Relaxed surfaces of AgPS (Pnma)

Miller indices refer to the conventional cell with roughly a = 12.0 Å, b = 3.6 Å, c = 5.9 Å. A slab's termination, or an adsorbate's site, needn't be the most stable one. Unless it was free, the lattice is the bulk crystal's, which may come from another functional.

A (100) slab (4 Ag, 4 P and 4 S atoms), relaxed in r2SCAN:
12
Lattice="3.5414 0 0 0 5.8778 0 0 0 24.1661" pbc="T T F"
S 0.885 1.489 7.104
Ag 2.656 3.268 7.684
P 0.885 0.805 9.052
P 2.656 5.199 9.085
Ag 0.885 2.477 10.796
S 2.656 4.397 10.998
S 0.885 1.458 13.168
Ag 2.656 5.416 13.37
P 0.885 2.26 15.081
P 2.656 3.744 15.114
Ag 0.885 0.329 16.483
S 2.656 4.428 17.062

A (011) slab (16 Ag, 16 P and 16 S atoms), relaxed in r2SCAN:
48
Lattice="6.8622 0 0 0 11.9916 0 0 0 24.463" pbc="T T F"
P 5.234 6.115 7.4
S 2.436 7.799 7.365
S 5.867 10.188 7.365
P 1.802 11.873 7.4
S 2.623 1.793 7.523
S 6.054 4.203 7.523
Ag 5.114 1.863 7.761
Ag 1.683 4.132 7.761
P 3.154 6.025 8.117
Ag 6.775 7.898 8.076
Ag 3.344 10.089 8.076
P 6.585 11.962 8.117
Ag 3.245 1.788 10.138
Ag 6.676 4.208 10.138
P 3.408 6.096 10.387
P 6.839 11.891 10.387
S 0.494 7.847 10.62
S 3.926 10.141 10.62
S 0.721 1.831 10.685
S 4.152 4.165 10.685
P 4.665 0.03 11.096
P 1.234 5.965 11.096
Ag 4.818 7.841 11.289
Ag 1.387 10.147 11.289
Ag 1.372 1.845 13.174
Ag 4.803 4.151 13.174
P 1.525 6.026 13.367
P 4.956 11.961 13.367
S 5.695 1.851 13.843
S 2.264 4.145 13.843
S 5.469 7.827 13.778
S 2.038 10.16 13.778
P 2.782 0.1 14.076
P 6.213 5.896 14.076
Ag 2.945 7.784 14.325
Ag 6.376 10.203 14.325
P 3.036 0.029 16.346
P 6.467 5.967 16.346
Ag 6.277 1.903 16.387
Ag 2.846 4.093 16.387
Ag 1.076 7.859 16.702
Ag 4.507 10.128 16.702
S 3.567 7.789 16.94
S 0.136 10.198 16.94
P 0.956 0.119 17.063
S 3.754 1.803 17.098
S 0.323 4.192 17.098
P 4.387 5.877 17.063
